Relaxed structures from a DFT study of these cases:
- Ru in place of one Ti atom in the top plane of the Si/Ti-terminated C54-TiSi2(131) surface; axes a < b < c
- Ru in place of one Ti atom 0.6 Å below the Si/Ti-terminated C54-TiSi2(131) surface; axes a < b < c
- Ru in place of one Ti atom 2.8 Å below the Si/Ti-terminated C54-TiSi2(131) surface; axes a < b < c
- Ru in place of one Ti atom 4.6 Å below the Si/Ti-terminated C54-TiSi2(131) surface; axes a < b < c

They can include metastable forms, forms that only their symmetry keeps from distorting, and reference structures, such as a clean host or a free molecule. Many lattices were held, and may come from another functional. Learned potentials proposed many of the starting structures, and made any amorphous part.

A slab (1 Ru, 40 Si and 19 Ti atoms), relaxed in rev-vdW-DF2 with the first 18 atoms held:
60
Lattice="8.3057 0 0 -4.139 8.8658 0 0 0 23.3" pbc="T T F"
Si -1.577 3.965 5.5
Si 1.216 3.954 5.54
Ti 3.972 3.96 5.52
Ti -2.25 8.393 5.52
Si 0.507 8.398 5.5
Si 3.299 8.387 5.54
Si 0.493 1.588 6.075
Si 3.285 1.577 6.115
Ti 6.042 1.582 6.095
Ti -0.18 6.015 6.095
Si 2.576 6.021 6.075
Si 5.368 6.01 6.115
Ti -0.194 3.316 7.821
Si 2.562 3.321 7.801
Si 5.355 3.31 7.841
Si -0.868 7.743 7.841
Ti 1.889 7.749 7.821
Si 4.646 7.754 7.801
Si 4.607 0.956 8.324
Si -1.616 5.389 8.327
Ti 1.864 0.94 8.365
Si 7.421 0.932 8.382
Si 1.2 5.366 8.383
Ti 3.95 5.373 8.363
Si 1.179 2.665 10.131
Ti 3.956 2.67 10.112
Si 6.707 2.67 10.098
Ti -2.27 7.106 10.116
Si 0.475 7.099 10.079
Si 3.271 7.093 10.129
Si 0.473 0.311 10.666
Si 3.244 0.303 10.683
Ti 6.005 0.293 10.685
Ti -0.218 4.729 10.684
Si 2.555 4.727 10.658
Si 5.337 4.732 10.706
Ti -0.217 2.043 12.438
Si 2.528 2.047 12.386
Ti 1.858 6.453 12.395
Si 4.624 6.481 12.418
Si 5.349 2.026 12.46
Si -0.87 6.443 12.467
Si 0.442 8.534 12.923
Si 3.289 8.508 12.948
Si -1.645 4.102 12.97
Si 1.204 4.071 13.042
Ti 3.921 4.101 12.979
Ti -2.281 8.542 13.013
Ti 3.908 1.429 14.654
Si 6.583 1.376 14.673
Ti -2.279 5.869 14.702
Si 0.404 5.855 14.713
Si 1.163 1.39 14.768
Si 3.284 5.835 14.752
Ru 1.891 7.842 14.852
Ti -0.278 3.442 15.227
Si 2.483 3.528 15.28
Si 5.262 3.525 15.291
Si -0.765 7.933 15.285
Si 4.465 7.935 15.253

A slab (1 Ru, 40 Si and 19 Ti atoms), relaxed in rev-vdW-DF2 with the first 18 atoms held:
60
Lattice="8.3057 0 0 -4.139 8.8658 0 0 0 23.3" pbc="T T F"
Si -1.577 3.965 5.5
Si 1.216 3.954 5.54
Ti 3.972 3.96 5.52
Ti -2.25 8.393 5.52
Si 0.507 8.398 5.5
Si 3.299 8.387 5.54
Si 0.493 1.588 6.075
Si 3.285 1.577 6.115
Ti 6.042 1.582 6.095
Ti -0.18 6.015 6.095
Si 2.576 6.021 6.075
Si 5.368 6.01 6.115
Ti -0.194 3.316 7.821
Si 2.562 3.321 7.801
Si 5.355 3.31 7.841
Si -0.868 7.743 7.841
Ti 1.889 7.749 7.821
Si 4.646 7.754 7.801
Si 4.609 0.956 8.324
Si -1.61 5.394 8.318
Ti 1.864 0.942 8.367
Si 7.423 0.928 8.38
Si 1.197 5.364 8.376
Ti 3.949 5.373 8.365
Si 1.178 2.662 10.134
Ti 3.949 2.671 10.108
Si 6.707 2.659 10.086
Ti -2.272 7.11 10.11
Si 0.493 7.096 10.085
Si 3.262 7.098 10.12
Si 0.466 0.313 10.67
Si 3.26 0.299 10.681
Ti 6.015 0.287 10.705
Ti -0.219 4.725 10.681
Si 2.537 4.735 10.65
Si 5.342 4.724 10.676
Si 2.544 2.018 12.383
Ti 1.883 6.439 12.447
Si -0.868 6.465 12.394
Si 4.633 6.457 12.366
Ti -0.218 2.022 12.466
Si 5.338 1.996 12.48
Si -1.651 4.095 12.854
Ti 3.907 4.078 12.91
Si 1.203 4.045 13.036
Ti -2.292 8.521 12.963
Si 0.442 8.488 12.967
Si 3.307 8.486 13.058
Ru -2.274 5.857 14.445
Si 1.249 1.388 14.722
Ti 3.936 1.393 14.681
Si 6.574 1.4 14.682
Si 0.351 5.809 14.687
Si 3.318 5.781 14.707
Ti -0.283 3.44 15.209
Si 5.276 3.629 15.208
Ti 1.837 7.799 15.195
Si 4.609 7.856 15.199
Si 2.549 3.486 15.282
Si -0.919 7.843 15.251

A slab (1 Ru, 40 Si and 19 Ti atoms), relaxed in rev-vdW-DF2 with the first 18 atoms held:
60
Lattice="8.3057 0 0 -4.139 8.8658 0 0 0 23.3" pbc="T T F"
Si -1.577 3.965 5.5
Si 1.216 3.954 5.54
Ti 3.972 3.96 5.52
Ti -2.25 8.393 5.52
Si 0.507 8.398 5.5
Si 3.299 8.387 5.54
Si 0.493 1.588 6.075
Si 3.285 1.577 6.115
Ti 6.042 1.582 6.095
Ti -0.18 6.015 6.095
Si 2.576 6.021 6.075
Si 5.368 6.01 6.115
Ti -0.194 3.316 7.821
Si 2.562 3.321 7.801
Si 5.355 3.31 7.841
Si -0.868 7.743 7.841
Ti 1.889 7.749 7.821
Si 4.646 7.754 7.801
Si 4.608 0.965 8.315
Si -1.613 5.386 8.315
Ti 1.865 0.936 8.367
Si 7.42 0.937 8.374
Si 1.213 5.354 8.388
Ti 3.944 5.377 8.384
Si 1.191 2.655 10.137
Ti 3.953 2.669 10.115
Si 6.715 2.659 10.088
Ti -2.27 7.097 10.101
Si 0.487 7.099 10.074
Si 3.282 7.118 10.113
Si 2.532 4.753 10.621
Si 0.467 0.297 10.668
Si 3.278 0.288 10.692
Ti 6.007 0.3 10.662
Ti -0.212 4.719 10.654
Si 5.335 4.718 10.665
Ru 1.895 6.468 12.339
Ti -0.207 2.032 12.415
Si 2.544 2.036 12.361
Si 5.356 1.989 12.438
Si -0.892 6.415 12.421
Si 4.657 6.448 12.358
Si -1.615 4.062 12.946
Si 0.451 8.476 12.907
Ti 3.95 4.08 12.98
Ti -2.275 8.495 12.962
Si 1.247 4.093 13.071
Si 3.302 8.463 13.068
Ti 3.956 1.389 14.644
Ti -2.283 5.838 14.615
Si 1.242 1.396 14.674
Si 6.588 1.458 14.683
Si 0.396 5.887 14.706
Si 3.266 5.867 14.657
Ti -0.221 3.463 15.198
Si 2.499 3.509 15.236
Si -0.881 7.904 15.24
Ti 1.835 7.902 15.196
Si 4.566 7.905 15.231
Si 5.284 3.534 15.289

A slab (1 Ru, 40 Si and 19 Ti atoms), relaxed in rev-vdW-DF2 with the first 18 atoms held:
60
Lattice="8.3057 0 0 -4.139 8.8658 0 0 0 23.3" pbc="T T F"
Si -1.577 3.965 5.5
Si 1.216 3.954 5.54
Ti 3.972 3.96 5.52
Ti -2.25 8.393 5.52
Si 0.507 8.398 5.5
Si 3.299 8.387 5.54
Si 0.493 1.588 6.075
Si 3.285 1.577 6.115
Ti 6.042 1.582 6.095
Ti -0.18 6.015 6.095
Si 2.576 6.021 6.075
Si 5.368 6.01 6.115
Ti -0.194 3.316 7.821
Si 2.562 3.321 7.801
Si 5.355 3.31 7.841
Si -0.868 7.743 7.841
Ti 1.889 7.749 7.821
Si 4.646 7.754 7.801
Si 7.436 0.923 8.323
Si 4.602 0.952 8.297
Si -1.622 5.392 8.314
Ti 1.868 0.939 8.373
Si 1.202 5.369 8.375
Ti 3.944 5.378 8.366
Si 6.698 2.639 10.037
Si 1.178 2.667 10.125
Ti 3.957 2.688 10.085
Ti -2.263 7.139 10.099
Si 0.468 7.136 10.066
Si 3.305 7.122 10.171
Si 0.484 0.32 10.679
Si 3.255 0.322 10.678
Ru 6.014 0.282 10.659
Ti -0.196 4.718 10.676
Si 5.368 4.733 10.681
Si 2.548 4.754 10.661
Si 2.585 2.037 12.385
Si -0.847 6.441 12.421
Si 4.64 6.473 12.354
Ti -0.168 2.011 12.47
Si 5.404 1.955 12.455
Ti 1.922 6.449 12.458
Si -1.609 4.062 12.904
Ti 3.963 4.084 12.919
Si 0.472 8.47 12.934
Si 1.237 4.06 13.037
Ti -2.262 8.532 12.953
Si 3.371 8.47 13.134
Ti 3.987 1.364 14.595
Si 6.611 1.416 14.631
Ti -2.242 5.814 14.63
Si 0.389 5.839 14.654
Si 3.382 5.796 14.737
Si 1.283 1.369 14.777
Ti -0.234 3.421 15.199
Si 2.583 3.464 15.224
Si 5.262 3.502 15.238
Ti 1.853 7.843 15.194
Si -3.663 7.898 15.3
Si -0.946 7.943 15.261
